Relaxed point defects in Sr2In2O5 (Ima2)

Each is one defect in a periodic cell, named by the atoms that it adds and removes. Nearby atoms may have rearranged, and its site needn't be the most stable one. Unless it was free, the lattice is the bulk crystal's, which may come from another functional.

Co in place of one In atom (CoIn19O50Sr20, charge +2, atomic moments summing to 3.8 μB), loosely relaxed in r2SCAN:
90
Lattice="-7.9306 3.0332 8.7548 7.9306 3.0332 8.7548 -7.9306 9.0997 -2.9183" pbc="T T T"
O -5.751 9.47 -0.24
O -2.146 3.405 -0.146
Co -7.952 9.1 -0.056
O -7.783 7.818 1.222
O -8.089 10.381 1.226
O -0.119 1.33 1.585
O -3.921 8.382 2.29
O -5.788 5.697 2.534
O -2.189 5.578 2.627
Sr -1.719 3.193 2.887
Sr -9.667 8.966 2.908
Sr -6.19 9.234 2.882
Sr -1.691 9.248 2.945
In -3.967 6.441 3.09
O -7.65 7.604 4.219
O -8.209 10.628 4.235
O 0.26 4.512 4.308
O -0.225 7.511 4.374
O -3.962 6.764 5.184
O -11.862 11.423 5.195
O -2.152 3.404 5.441
O 2.175 2.541 5.492
O -5.732 3.522 5.545
O -10.118 8.585 5.522
O -5.742 9.569 5.49
O -2.19 9.595 5.599
In -7.929 9.097 5.734
In 0.029 3.051 5.782
Sr -6.224 5.923 5.849
Sr -1.708 5.872 5.842
In -0.044 9.099 5.798
Sr -9.647 6.183 5.927
Sr 1.713 6.241 5.861
Sr -6.229 11.979 5.88
Sr -1.742 12.008 5.908
In -3.961 2.653 6.025
In 3.949 3.41 6.021
In -3.979 8.704 6.005
In -11.86 9.49 6.027
O -7.702 7.589 7.22
O -8.166 10.595 7.211
O 0.244 4.554 7.253
O -0.26 7.732 7.331
O -8.189 4.469 7.372
O 0.114 10.81 7.42
O 3.934 3.757 8.104
O -3.994 8.381 8.097
O -11.853 9.78 8.123
O -2.189 5.601 8.397
O 2.18 6.56 8.442
O -5.736 11.653 8.437
O -10.112 12.609 8.446
O -5.733 5.563 8.527
O -2.183 11.77 8.509
In -7.879 6.05 8.702
In -0.016 6.097 8.714
Sr 1.719 8.944 8.731
In -7.924 12.131 8.707
Sr -6.192 3.151 8.841
Sr -1.69 3.201 8.785
Sr -9.612 8.908 8.77
Sr -6.234 9.256 8.775
Sr -1.765 9.314 8.767
In -3.945 6.456 8.943
In 3.927 5.679 8.965
In -11.856 11.71 8.952
In -4.007 12.559 8.978
O 0.256 4.633 10.217
O -7.669 7.452 10.21
O -0.281 7.608 10.185
O -8.187 10.601 10.158
O -7.68 13.582 10.249
O -3.931 6.781 11.032
O 3.919 5.387 11.057
O -4.008 12.838 11.069
O -2.183 9.601 11.328
O -5.734 9.565 11.387
In -7.919 9.072 11.615
In -0.041 9.091 11.634
Sr -6.167 5.854 11.678
Sr -1.695 5.904 11.739
Sr 1.681 6.261 11.723
Sr -6.238 11.969 11.745
In -3.948 8.716 11.856
O -0.235 7.644 13.169
O -7.661 13.694 13.202
O -3.965 8.383 13.945
O -2.188 5.602 14.321
O -5.781 11.741 14.45
In 0.012 6.057 14.59

Co in place of one In atom (CoIn19O50Sr20, charge +4, atomic moments summing to 3.7 μB), loosely relaxed in r2SCAN:
90
Lattice="-7.9306 3.0332 8.7548 7.9306 3.0332 8.7548 -7.9306 9.0997 -2.9183" pbc="T T T"
O -2.12 3.397 -0.159
O -5.901 9.437 -0.19
Co -7.984 9.093 -0.067
O -7.749 7.816 1.231
O -8.143 10.355 1.223
O -0.163 1.334 1.577
O -3.957 8.394 2.291
O -2.181 5.609 2.603
O -5.8 5.699 2.563
Sr -1.715 3.217 2.889
Sr -6.204 9.232 2.915
Sr -1.723 9.25 2.935
Sr -9.669 8.958 2.957
In -3.968 6.448 3.088
O 0.269 4.515 4.296
O -0.244 7.533 4.325
O -7.7 7.558 4.269
O -8.191 10.632 4.279
O -3.963 6.765 5.177
O -11.875 11.421 5.187
O -2.135 3.401 5.448
O 2.164 2.54 5.471
O -5.74 3.49 5.539
O -5.752 9.561 5.506
O -10.1 8.616 5.576
O -2.184 9.594 5.624
In 0.037 3.068 5.798
Sr -6.207 5.91 5.848
Sr -1.712 5.885 5.844
In -7.914 9.097 5.752
In -0.048 9.089 5.779
Sr -1.737 12.015 5.838
Sr -9.647 6.19 5.903
Sr 1.719 6.236 5.871
Sr -6.204 11.992 5.878
In -3.949 2.651 6.022
In 3.94 3.416 5.996
In -3.978 8.697 6.008
In -11.876 9.494 6.028
O -7.672 7.614 7.237
O -8.152 4.499 7.337
O 0.264 4.547 7.269
O -0.26 7.718 7.303
O -8.153 10.594 7.26
O 0.146 10.811 7.422
O 3.943 3.759 8.08
O -3.985 8.374 8.098
O -11.885 9.799 8.121
O -2.191 5.599 8.405
O -5.68 11.667 8.441
O 2.18 6.546 8.475
O -2.028 11.794 8.548
O -10.166 12.595 8.468
O -5.751 5.562 8.585
In -7.873 6.066 8.698
In -0.021 6.082 8.701
Sr 1.713 8.935 8.742
In -7.92 12.138 8.706
Sr -6.203 3.145 8.81
Sr -1.717 3.201 8.798
Sr -9.635 8.918 8.767
Sr -6.198 9.257 8.777
Sr -1.752 9.255 8.755
In 3.946 5.674 8.942
In -3.95 6.454 8.948
In -11.927 11.707 8.967
In -3.937 12.564 8.982
O 0.226 4.602 10.236
O -7.668 7.496 10.179
O -0.274 7.578 10.185
O -8.163 10.632 10.153
O -7.687 13.575 10.227
O 3.957 5.361 11.037
O -3.94 6.78 11.036
O -3.976 12.833 11.056
O -2.172 9.593 11.311
O -5.738 9.571 11.381
In -7.908 9.07 11.622
In -0.045 9.068 11.627
Sr -6.186 5.893 11.667
Sr -1.721 5.903 11.743
Sr 1.707 6.245 11.695
Sr -6.216 11.975 11.731
In -3.952 8.718 11.847
O -0.243 7.622 13.152
O -7.685 13.703 13.175
O -3.957 8.393 13.936
O -2.178 5.61 14.347
O -5.797 11.756 14.426
In 0.011 6.062 14.57

Co in place of one In atom (CoIn19O50Sr20, charge -1, atomic moments summing to 2.9 μB), loosely relaxed in r2SCAN:
90
Lattice="-7.9306 3.0332 8.7548 7.9306 3.0332 8.7548 -7.9306 9.0997 -2.9183" pbc="T T T"
O -2.195 3.494 -0.333
O -5.743 9.572 -0.279
In -7.948 9.081 -0.051
O -0.294 1.539 1.426
O -7.656 7.621 1.446
O -8.259 10.559 1.429
O -3.964 8.394 2.277
O -5.715 5.583 2.583
O -2.215 5.584 2.58
Sr -1.697 3.184 2.936
In -7.894 6.069 2.885
Sr -9.629 8.936 2.942
Sr -6.23 9.253 2.942
Sr -1.699 9.255 2.943
In -3.965 6.455 3.11
O 0.292 4.555 4.315
O -8.183 10.656 4.331
O -7.645 7.53 4.382
O -0.284 7.525 4.386
O -3.965 6.802 5.181
O -11.894 11.413 5.176
O 2.193 2.555 5.534
O -5.721 3.544 5.542
O -2.209 3.546 5.537
O -10.129 8.614 5.512
O -5.733 9.578 5.511
O -2.196 9.579 5.508
In -0.003 3.032 5.755
Sr -9.604 6.21 5.844
Sr 1.674 6.211 5.844
In -7.931 9.114 5.786
In 0.001 9.113 5.786
Sr -6.246 11.972 5.847
Sr -1.684 11.973 5.846
In -3.964 2.64 6.002
In 3.966 3.409 6.02
Sr -6.172 5.952 5.98
Sr -1.759 5.954 5.981
In -11.895 9.481 6.016
In -3.964 8.731 6.059
O 0.2 4.526 7.249
O -8.24 10.603 7.244
O 0.311 10.607 7.24
O -8.13 4.521 7.252
O -7.673 7.646 7.286
O -0.255 7.65 7.291
O 3.965 3.727 8.117
O -3.966 8.299 8.096
O -11.895 9.816 8.104
O 2.195 6.528 8.426
O -5.723 11.586 8.434
O -2.207 11.585 8.43
O -10.118 12.606 8.474
O -5.717 5.679 8.608
O -2.213 5.681 8.604
In -7.923 6.065 8.707
In -0.007 6.065 8.709
In -7.912 12.114 8.704
Sr -6.203 3.248 8.785
Sr -1.726 3.25 8.787
Sr -9.616 8.947 8.772
Sr 1.688 8.948 8.771
Sr -6.16 9.142 8.832
Sr -1.771 9.142 8.835
In 3.966 5.674 8.923
In -11.895 11.749 8.944
In -3.965 12.479 8.915
Co -3.965 6.457 8.986
O 0.293 4.569 10.178
O -7.729 7.559 10.187
O -0.2 7.556 10.191
O -8.206 10.658 10.205
O -7.602 13.596 10.181
O 3.967 5.322 11.015
O -3.965 6.815 11.014
O -3.964 12.84 11.009
O -5.745 9.564 11.408
O -2.184 9.566 11.408
Sr -6.181 5.931 11.579
Sr -1.747 5.931 11.583
In -7.966 9.102 11.639
Sr 1.699 6.215 11.689
Sr -6.23 11.969 11.694
In -3.964 8.694 11.884
O -0.287 7.592 13.074
O -7.677 13.684 13.083
O -3.966 8.396 13.989
O -2.193 5.589 14.283
O -5.731 11.649 14.269
In 0.004 6.065 14.51

Co in place of one In atom (CoIn19O50Sr20, charge +1, atomic moments summing to 4.7 μB), loosely relaxed in r2SCAN:
90
Lattice="-7.9306 3.0332 8.7548 7.9306 3.0332 8.7548 -7.9306 9.0997 -2.9183" pbc="T T T"
O -5.733 9.597 -0.291
In -7.925 9.092 -0.051
Sr -6.212 5.937 0.028
O -0.221 1.559 1.417
O -7.663 7.613 1.433
O -8.216 10.567 1.431
O -3.964 8.395 2.28
O -5.726 5.572 2.598
O -2.205 5.572 2.596
Sr -9.622 8.946 2.948
Sr -6.234 9.26 2.947
Sr -1.711 3.17 2.973
Sr -1.695 9.261 2.951
In -3.965 6.45 3.088
O 0.263 4.569 4.336
O -7.661 7.537 4.36
O -0.269 7.532 4.364
O -8.158 10.657 4.361
O -3.965 6.775 5.172
O -11.895 11.402 5.192
O 2.178 2.583 5.547
O -5.72 3.512 5.544
O -2.209 3.513 5.542
O -10.125 8.6 5.53
O -5.73 9.558 5.587
O -2.199 9.557 5.585
In -0.022 3.029 5.779
Sr -9.621 6.199 5.823
Sr 1.691 6.197 5.822
In -7.937 9.089 5.797
In 0.008 9.09 5.797
Sr -6.212 5.924 5.857
Sr -1.719 5.925 5.863
Sr -6.245 11.956 5.864
Sr -1.684 11.956 5.864
In -3.964 2.619 6.02
In 3.965 3.404 6.036
In -3.965 8.682 6.029
In -11.895 9.47 6.026
O -8.02 4.537 7.281
O 0.091 4.542 7.277
O -7.602 7.595 7.275
O -0.325 7.599 7.28
O -8.233 10.576 7.265
O 0.306 10.581 7.261
O 3.966 3.733 8.119
O -3.966 8.183 8.138
O -11.895 9.823 8.114
O -10.139 6.535 8.393
O 2.21 6.535 8.396
O -5.736 11.628 8.429
O -2.193 11.627 8.424
O -10.127 12.63 8.459
O -5.483 5.714 8.636
O -2.45 5.714 8.628
In -7.999 6.088 8.707
In 0.07 6.088 8.708
In -7.936 12.124 8.703
Sr -6.21 3.204 8.791
Sr -1.719 3.204 8.79
Sr -9.648 8.969 8.783
Sr -6.23 9.208 8.793
Sr -1.7 9.207 8.794
In 3.966 5.67 8.939
In -11.895 11.761 8.943
In -3.964 12.495 8.922
Co -3.965 6.545 9.012
O 0.224 4.587 10.167
O -7.686 7.543 10.178
O -0.245 7.539 10.182
O -8.199 10.651 10.193
O -7.646 13.605 10.181
O -3.963 6.876 10.838
O 3.966 5.339 11.021
O -3.964 12.821 11.015
O -5.753 9.564 11.363
O -2.178 9.565 11.361
In -7.96 9.094 11.622
In 0.03 9.094 11.621
Sr -6.219 5.937 11.652
Sr -1.709 5.937 11.656
Sr 1.712 6.205 11.727
Sr -6.238 11.98 11.7
In -3.965 8.769 11.848
O -0.261 7.607 13.095
O -7.702 13.685 13.111
O -3.964 8.355 13.908
O -2.178 5.616 14.3
O -5.735 11.632 14.286
In 0.024 6.062 14.534

Co in place of one In atom (CoIn19O50Sr20, charge +3, atomic moments summing to 2.8 μB), loosely relaxed in r2SCAN:
90
Lattice="-7.9306 3.0332 8.7548 7.9306 3.0332 8.7548 -7.9306 9.0997 -2.9183" pbc="T T T"
O -2.133 3.413 -0.154
O -5.931 9.409 -0.169
Co -7.958 9.098 -0.06
O -7.758 7.82 1.22
O -8.1 10.385 1.238
O -0.112 1.318 1.585
O -3.954 8.387 2.285
O -5.799 5.688 2.54
O -2.188 5.605 2.614
Sr -1.71 3.218 2.885
Sr -9.653 8.964 2.928
Sr -6.204 9.242 2.907
Sr -1.713 9.244 2.937
In -3.979 6.441 3.087
O -7.675 7.59 4.232
O 0.259 4.517 4.306
O -8.201 10.631 4.251
O -0.233 7.518 4.359
O -3.965 6.767 5.177
O -11.874 11.422 5.189
O -2.148 3.409 5.438
O 2.174 2.545 5.479
O -5.738 3.501 5.541
O -5.744 9.57 5.499
O -10.106 8.605 5.557
O -2.19 9.598 5.62
In -7.919 9.101 5.743
In 0.027 3.056 5.787
Sr -6.215 5.913 5.846
Sr -1.71 5.877 5.841
In -0.047 9.094 5.788
Sr -9.652 6.192 5.921
Sr 1.714 6.235 5.862
Sr -6.214 11.987 5.878
Sr -1.721 12.006 5.863
In -3.954 2.653 6.021
In 3.948 3.414 6.012
In -3.98 8.701 6.01
In -11.873 9.49 6.016
O -7.68 7.601 7.225
O -8.144 10.607 7.228
O 0.248 4.554 7.257
O -0.251 7.727 7.325
O -8.17 4.475 7.363
O 0.131 10.808 7.409
O 3.953 3.752 8.097
O -3.98 8.385 8.104
O -11.886 9.795 8.112
O -2.192 5.598 8.399
O -5.671 11.665 8.443
O 2.176 6.534 8.466
O -10.184 12.597 8.459
O -5.738 5.557 8.557
O -2.013 11.828 8.574
In -7.875 6.062 8.696
In -0.026 6.09 8.709
Sr 1.71 8.917 8.727
In -7.925 12.132 8.706
Sr -6.209 3.144 8.801
Sr -1.705 3.197 8.788
Sr -9.63 8.921 8.763
Sr -6.212 9.26 8.777
Sr -1.742 9.292 8.757
In 3.944 5.674 8.95
In -3.946 6.459 8.946
In -11.934 11.697 8.963
In -3.939 12.573 8.986
O -8.175 10.612 10.15
O 0.222 4.617 10.223
O -7.672 7.454 10.213
O -0.287 7.603 10.178
O -7.692 13.578 10.231
O 3.953 5.372 11.045
O -3.941 6.775 11.036
O -3.981 12.833 11.063
O -2.18 9.602 11.307
O -5.735 9.567 11.386
In -7.914 9.077 11.614
In -0.044 9.08 11.633
Sr -6.185 5.88 11.681
Sr -1.714 5.902 11.741
Sr 1.696 6.246 11.709
Sr -6.224 11.973 11.733
In -3.947 8.716 11.85
O -0.237 7.634 13.162
O -7.675 13.696 13.189
O -3.959 8.387 13.939
O -2.183 5.602 14.332
O -5.79 11.738 14.436
In 0.007 6.054 14.578

Co in place of one In atom (CoIn19O50Sr20, charge -2, atomic moments summing to 2.3 μB), loosely relaxed in r2SCAN:
90
Lattice="-7.9306 3.0332 8.7548 7.9306 3.0332 8.7548 -7.9306 9.0997 -2.9183" pbc="T T T"
O -5.748 9.579 -0.28
In -7.946 9.082 -0.051
O -0.297 1.542 1.426
O -8.272 10.557 1.43
O -7.653 7.624 1.451
O -3.964 8.395 2.287
O -5.722 5.577 2.579
O -2.209 5.578 2.578
Sr -1.698 3.18 2.938
In -7.895 6.067 2.887
In -0.035 6.067 2.887
Sr -9.634 8.939 2.944
Sr -6.228 9.252 2.944
Sr -1.7 9.255 2.945
In -3.966 6.448 3.111
O 0.308 4.551 4.311
O -8.191 10.656 4.333
O -7.632 7.519 4.392
O -0.298 7.516 4.393
O -3.965 6.803 5.186
O -11.894 11.409 5.185
O 2.183 2.549 5.526
O -5.725 3.552 5.538
O -2.204 3.553 5.534
O -10.12 8.606 5.509
O -5.739 9.584 5.506
O -2.19 9.584 5.504
In -0.007 3.033 5.754
Sr -9.606 6.203 5.843
Sr 1.677 6.202 5.843
In -7.93 9.112 5.787
In 0.001 9.113 5.788
Sr -6.244 11.976 5.847
Sr -1.684 11.975 5.848
In -3.964 2.644 6.004
In 3.966 3.401 6.011
Sr -6.162 5.953 5.993
Sr -1.768 5.952 5.995
In -11.895 9.467 6.02
In -3.965 8.742 6.055
O 0.205 4.526 7.249
O -8.255 10.605 7.242
O 0.325 10.608 7.24
O -8.133 4.524 7.251
O -7.66 7.649 7.291
O -0.269 7.652 7.293
O 3.966 3.724 8.116
O -3.965 8.304 8.097
O -11.894 9.805 8.115
O -10.114 6.529 8.417
O 2.183 6.53 8.42
O -5.732 11.581 8.425
O -2.199 11.581 8.422
O -10.113 12.611 8.472
O -5.71 5.676 8.603
O -2.221 5.676 8.598
In -7.917 6.065 8.708
In -0.014 6.065 8.707
In -7.914 12.115 8.703
Sr -6.195 3.25 8.784
Sr -1.733 3.251 8.784
Sr -9.615 8.948 8.775
Sr 1.686 8.949 8.774
Sr -6.158 9.145 8.833
Sr -1.772 9.145 8.833
In 3.966 5.681 8.92
In -11.896 11.75 8.945
In -3.965 12.473 8.911
Co -3.965 6.462 8.983
O 0.297 4.573 10.178
O -7.721 7.557 10.188
O -0.209 7.555 10.19
O -8.208 10.66 10.208
O -7.588 13.593 10.182
O 3.967 5.328 11.021
O -3.964 6.826 11.001
O -3.964 12.834 11.013
O -5.751 9.571 11.398
O -2.179 9.571 11.396
Sr -6.173 5.937 11.585
Sr -1.756 5.936 11.588
Sr 1.701 6.212 11.691
Sr -6.226 11.973 11.698
In -3.965 8.707 11.886
O -0.305 7.586 13.068
O -7.669 13.686 13.086
O -3.965 8.4 13.99
O -2.183 5.584 14.276
O -5.741 11.64 14.265
In 0.009 6.066 14.51

Fe in place of one In atom (FeIn19O50Sr20, charge -1, atomic moments summing to 4.1 μB), loosely relaxed in r2SCAN:
90
Lattice="-7.9306 3.0332 8.7548 7.9306 3.0332 8.7548 -7.9306 9.0997 -2.9183" pbc="T T T"
O -5.738 9.592 -0.285
In -7.932 9.087 -0.052
O -0.254 1.549 1.421
O -7.656 7.622 1.444
O -8.251 10.564 1.428
O -3.965 8.396 2.286
O -5.728 5.578 2.591
O -2.202 5.579 2.589
Sr -1.703 3.18 2.941
In -7.905 6.065 2.879
Sr -9.634 8.941 2.946
Sr -6.227 9.252 2.95
Sr -1.702 9.252 2.951
In -3.965 6.447 3.102
O 0.291 4.562 4.328
O -8.189 10.656 4.344
O -7.65 7.528 4.376
O -0.28 7.526 4.378
O -3.965 6.798 5.181
O -11.894 11.409 5.182
O 2.175 2.562 5.535
O -5.721 3.544 5.536
O -2.21 3.544 5.532
O -10.125 8.6 5.52
O -5.744 9.579 5.541
O -2.187 9.578 5.539
In -0.021 3.03 5.766
Sr -9.613 6.201 5.848
Sr 1.684 6.199 5.848
In -7.939 9.104 5.792
In 0.009 9.105 5.792
Sr -1.744 5.949 5.916
Sr -6.186 5.95 5.914
Sr -6.248 11.977 5.856
Sr -1.681 11.976 5.856
In -3.965 2.634 6.003
In 3.965 3.396 6.029
In -3.965 8.727 6.047
In -11.897 9.471 6.022
O -8.076 4.53 7.265
O 0.146 4.532 7.264
O -7.638 7.629 7.285
O -0.291 7.631 7.287
O -8.253 10.594 7.253
O 0.325 10.596 7.251
O 3.966 3.721 8.125
O -3.965 8.233 8.121
O -11.895 9.809 8.116
O -10.112 6.521 8.421
O 2.182 6.521 8.423
O -5.736 11.599 8.423
O -2.194 11.599 8.421
O -10.122 12.625 8.467
O -5.615 5.692 8.601
O -2.316 5.693 8.598
In -7.922 6.077 8.712
In -0.007 6.076 8.712
In -7.928 12.12 8.704
Sr -6.198 3.22 8.791
Sr -1.73 3.222 8.791
Sr -9.627 8.947 8.782
Sr 1.699 8.948 8.781
Sr -6.19 9.175 8.815
Sr -1.74 9.175 8.816
In 3.966 5.676 8.926
In -11.895 11.752 8.946
In -3.965 12.483 8.911
Fe -3.965 6.485 8.984
O 0.255 4.58 10.175
O -7.702 7.552 10.188
O -0.228 7.55 10.19
O -8.204 10.656 10.201
O -7.61 13.599 10.181
O -3.964 6.836 10.906
O 3.967 5.335 11.023
O -3.964 12.828 11.011
O -5.746 9.569 11.373
O -2.183 9.569 11.371
Sr -6.195 5.939 11.633
Sr -1.733 5.938 11.635
In -7.955 9.098 11.634
Sr 1.704 6.212 11.696
Sr -6.225 11.976 11.699
In -3.965 8.722 11.865
O -0.29 7.598 13.085
O -7.672 13.687 13.097
O -3.964 8.376 13.956
O -2.176 5.596 14.287
O -5.737 11.632 14.276
In 0.022 6.063 14.52

Fe in place of one In atom (FeIn19O50Sr20, charge +1, atomic moments summing to 3.8 μB), loosely relaxed in r2SCAN:
90
Lattice="-7.9306 3.0332 8.7548 7.9306 3.0332 8.7548 -7.9306 9.0997 -2.9183" pbc="T T T"
O -2.156 3.411 -0.169
O -5.753 9.445 -0.214
Fe -7.93 9.1 -0.043
O -7.791 7.773 1.264
O -8.068 10.419 1.27
O -0.124 1.373 1.558
O -3.911 8.38 2.29
O -5.773 5.685 2.536
O -2.189 5.555 2.634
Sr -1.702 3.146 2.903
Sr -9.647 8.97 2.858
Sr -6.207 9.226 2.852
Sr -1.687 9.258 2.954
In -3.96 6.438 3.09
O 0.264 4.522 4.318
O -7.638 7.586 4.251
O -8.214 10.629 4.257
O -0.232 7.524 4.372
O -3.957 6.764 5.186
O -11.871 11.426 5.202
O 2.191 2.541 5.518
O -2.161 3.415 5.462
O -5.73 3.528 5.531
O -10.119 8.584 5.516
O -5.741 9.565 5.502
O -2.197 9.609 5.58
In -7.931 9.094 5.736
In 0.029 3.025 5.768
Sr -1.7 5.872 5.847
In -0.042 9.121 5.811
Sr -6.229 5.927 5.854
Sr -9.635 6.187 5.909
Sr 1.702 6.243 5.858
Sr -6.234 11.971 5.867
Sr -1.72 12.023 5.945
In -3.968 2.652 6.031
In 3.958 3.415 6.035
In -3.974 8.707 6.007
In -11.86 9.487 6.021
O 0.242 4.541 7.249
O -7.708 7.589 7.234
O -8.176 10.588 7.22
O -8.194 4.48 7.343
O -0.27 7.711 7.314
O 0.122 10.771 7.39
O 3.938 3.754 8.119
O -3.989 8.388 8.101
O -11.848 9.781 8.118
O -2.193 5.594 8.405
O 2.18 6.573 8.435
O -5.747 11.644 8.434
O -10.109 12.62 8.433
O -5.726 5.564 8.508
O -2.181 11.791 8.545
In -7.886 6.031 8.719
In -0.011 6.096 8.707
Sr 1.703 8.983 8.732
In -7.928 12.13 8.704
Sr -1.685 3.195 8.771
Sr -9.609 8.897 8.773
Sr -6.24 9.245 8.776
Sr -1.744 9.343 8.774
Sr -6.213 3.148 8.86
In -3.946 6.462 8.944
In -11.847 11.714 8.949
In 3.922 5.686 8.963
In -4.016 12.55 8.973
O 0.266 4.623 10.203
O -7.664 7.474 10.2
O -0.278 7.596 10.186
O -8.2 10.608 10.165
O -7.678 13.589 10.233
O -3.942 6.773 11.035
O 3.915 5.385 11.054
O -4.017 12.84 11.068
O -2.196 9.591 11.349
O -5.738 9.569 11.393
In -7.928 9.071 11.62
In -0.032 9.115 11.612
Sr -6.189 5.828 11.686
Sr -1.691 5.919 11.725
Sr 1.676 6.268 11.716
Sr -6.246 11.972 11.746
In -3.96 8.707 11.864
O -0.229 7.644 13.144
O -7.658 13.692 13.175
O -3.967 8.389 13.957
O -2.189 5.607 14.294
O -5.775 11.734 14.427
In 0.011 6.063 14.577

Fe in place of one In atom (FeIn19O50Sr20, charge +3, atomic moments summing to 1.9 μB), relaxed in r2SCAN:
90
Lattice="-7.9306 3.0332 8.7548 7.9306 3.0332 8.7548 -7.9306 9.0997 -2.9183" pbc="T T T"
O -2.133 3.41 -0.185
O -5.94 9.397 -0.159
Fe -7.948 9.098 -0.048
O -7.773 7.785 1.257
O -8.102 10.399 1.265
O -0.155 1.362 1.559
O -3.954 8.391 2.283
O -2.186 5.59 2.61
O -5.792 5.692 2.555
Sr -1.7 3.173 2.903
Sr -9.641 8.96 2.898
Sr -6.221 9.23 2.881
Sr -1.719 9.255 2.95
In -3.968 6.444 3.089
O 0.266 4.525 4.314
O -0.245 7.539 4.343
O -7.686 7.56 4.274
O -8.196 10.63 4.287
O -3.964 6.768 5.179
O -11.886 11.425 5.191
O 2.181 2.542 5.497
O -2.146 3.415 5.468
O -5.736 3.499 5.522
O -5.752 9.555 5.508
O -10.102 8.612 5.568
O -2.192 9.606 5.608
In 0.03 3.036 5.779
Sr -1.716 5.883 5.846
In -7.919 9.093 5.753
In -0.044 9.113 5.797
Sr -6.214 5.912 5.857
Sr -9.64 6.196 5.898
Sr 1.718 6.238 5.866
Sr -6.208 11.978 5.866
Sr -1.71 12.026 5.879
In -3.956 2.651 6.023
In 3.954 3.415 6.013
In -3.976 8.703 6.012
In -11.875 9.49 6.016
O -7.681 7.608 7.246
O -8.156 4.496 7.323
O 0.255 4.534 7.265
O -0.261 7.705 7.305
O -8.151 10.593 7.251
O 0.141 10.78 7.386
O 3.953 3.754 8.1
O -3.976 8.385 8.106
O -11.89 9.804 8.112
O -2.189 5.598 8.414
O -5.672 11.659 8.438
O -10.178 12.601 8.45
O 2.177 6.555 8.472
O -5.74 5.561 8.556
O -1.989 11.837 8.596
In -7.882 6.046 8.717
In -0.017 6.084 8.698
Sr 1.698 8.967 8.735
In -7.924 12.131 8.701
Sr -6.223 3.14 8.825
Sr -1.711 3.196 8.781
Sr -9.635 8.912 8.768
Sr -6.208 9.256 8.782
Sr -1.729 9.299 8.761
In 3.944 5.68 8.941
In -3.948 6.459 8.95
In -11.93 11.709 8.962
In -3.934 12.56 8.977
O 0.23 4.598 10.221
O -7.675 7.492 10.192
O -0.274 7.574 10.188
O -8.173 10.636 10.153
O -7.686 13.587 10.206
O 3.959 5.359 11.036
O -3.955 6.768 11.042
O -3.976 12.833 11.053
O -2.187 9.582 11.325
O -5.744 9.566 11.389
In -7.922 9.078 11.625
In -0.04 9.096 11.609
Sr -6.207 5.861 11.684
Sr -1.718 5.906 11.73
Sr 1.705 6.256 11.691
Sr -6.222 11.971 11.733
In -3.959 8.708 11.857
O -0.234 7.629 13.135
O -7.679 13.703 13.152
O -3.959 8.392 13.949
O -2.176 5.612 14.317
O -5.789 11.743 14.407
In 0.01 6.065 14.56

Fe in place of one In atom (FeIn19O50Sr20, charge -3, atomic moments summing to 3.8 μB), loosely relaxed in r2SCAN:
90
Lattice="-7.9306 3.0332 8.7548 7.9306 3.0332 8.7548 -7.9306 9.0997 -2.9183" pbc="T T T"
O -5.753 9.589 -0.289
In -7.943 9.084 -0.048
O -0.3 1.545 1.427
O -8.266 10.558 1.435
O -7.634 7.628 1.452
O -3.965 8.4 2.289
O -5.73 5.571 2.589
O -2.2 5.571 2.586
Sr -1.698 3.174 2.947
In -7.9 6.07 2.883
Sr -6.222 9.255 2.948
Sr -1.708 9.254 2.949
Sr -9.631 8.946 2.954
In -3.965 6.446 3.106
O 0.301 4.567 4.324
O -8.194 10.66 4.34
O -7.624 7.527 4.385
O -0.306 7.525 4.387
O -3.965 6.8 5.188
O -11.894 11.415 5.199
O 2.181 2.55 5.508
O -5.735 3.544 5.538
O -2.194 3.545 5.534
O -10.11 8.607 5.511
O -5.739 9.587 5.508
O -2.19 9.587 5.507
In -0.002 3.034 5.76
Sr -9.62 6.202 5.843
Sr 1.69 6.202 5.842
In -7.924 9.113 5.793
In -0.006 9.112 5.793
Sr -6.233 11.976 5.86
Sr -1.695 11.975 5.86
In -3.964 2.646 6.011
In 3.967 3.398 6.016
Sr -6.175 5.948 5.968
Sr -1.755 5.948 5.969
In -11.895 9.463 6.021
In -3.965 8.736 6.074
O -8.26 10.601 7.248
O 0.331 10.603 7.247
O -8.165 4.52 7.254
O 0.235 4.521 7.253
O -7.647 7.645 7.29
O -0.283 7.647 7.291
O 3.966 3.724 8.124
O -3.965 8.319 8.121
O -11.895 9.802 8.123
O -10.111 6.544 8.41
O 2.181 6.543 8.412
O -5.74 11.585 8.422
O -2.189 11.585 8.42
O -10.107 12.621 8.464
O -5.734 5.656 8.566
O -2.197 5.656 8.564
In -7.933 6.064 8.703
In 0.004 6.064 8.703
In -7.916 12.118 8.706
Sr -6.207 3.242 8.78
Sr -1.722 3.243 8.782
Sr -9.618 8.959 8.781
Sr 1.689 8.959 8.78
Sr -6.15 9.143 8.838
Sr -1.78 9.143 8.838
In 3.966 5.691 8.927
Fe -3.965 6.342 8.896
In -11.895 11.76 8.94
In -3.964 12.47 8.923
O 0.301 4.577 10.181
O -7.706 7.549 10.191
O -0.224 7.548 10.192
O -8.226 10.663 10.208
O -7.593 13.594 10.188
O 3.966 5.338 11.036
O -3.965 6.842 10.954
O -3.965 12.822 11.035
O -5.764 9.584 11.399
O -2.165 9.583 11.398
Sr -6.166 5.944 11.601
Sr -1.765 5.943 11.6
In -7.961 9.103 11.638
Sr 1.7 6.207 11.7
Sr -6.228 11.979 11.709
In -3.965 8.71 11.865
O -0.3 7.601 13.08
O -7.667 13.691 13.094
O -3.965 8.4 13.985
O -2.181 5.583 14.257
O -5.751 11.641 14.268
In 0.003 6.067 14.516
